Cubic K2InBO4 from first principles

This crystal was modelled from Rb2AlBO4 (F-43m; itself a randomly generated crystal) by replacing Rb by K, then replacing Al by In.

We optimised the atoms and lattice with plane-wave r2SCAN in our DFT code, keeping the symmetry. We then ran the hybrid HSEsol (VASP) on the result. For comparison we relaxed it with PBEsol (our DFT code) and the machine-learned potential SevenNet-l3i5.

Computing times, on virtual CPUs of a shared Intel Xeon (Granite Rapids) server
Method | k-points | One run
r2SCAN (our DFT code) | 6×6×6 | 33 s on 1 CPU
r2SCAN (VASP) | 6×6×6 | not given
PBEsol (our DFT code) | 6×6×6 | 22 s on 1 CPU
revTPSS (VASP) | 6×6×6 | not given
HSEsol (VASP) | 3×3×3 | not given
SevenNet-l3i5 | n/a | under 1 s on 1 CPU
One run is the wall time to compute the 8-atom cell from scratch, at fixed geometry with those k-points, plus any analysis of its bands, orbitals and charges, which differs between methods.

A machine-learned potential finds that this structure, once disturbed, distorts and gains at least 147 meV per atom.

{"space_group": "F-43m (No. 216)", "abc_angstrom": [7.978, 7.978, 7.978], "angles": [90, 90, 90], "sites": [["B", "4a", 0, 0, 0], ["O", "16e", 0.1064, 0.1064, 0.8936], ["In", "4d", 0.25, 0.25, 0.75], ["K", "4b", 0, 0, 0.5], ["K", "4c", 0.25, 0.25, 0.25]]}

Property | r2SCAN | HSEsol | PBEsol | SevenNet-l3i5
Band gap (eV) | 2.68 | 3.60 | 2.02 | n/a
Formation energy (eV/atom) | −1.818 | n/a | −1.678 | −1.642
Volume per atom (Å³) | 15.87 | n/a | 15.89 | 16.38
Harmonic-mean electron mass (m_e) | 0.413 | n/a | 0.389 | n/a
Mean electronic permittivity | n/a | n/a | 3.22 | n/a
Highest TO phonon at Γ (cm⁻¹) | n/a | n/a | 986 | 942

In r2SCAN the gap is nearly direct; the valence edge is mainly O p.

At 0 K, r2SCAN finds a vibration that is very soft or unstable.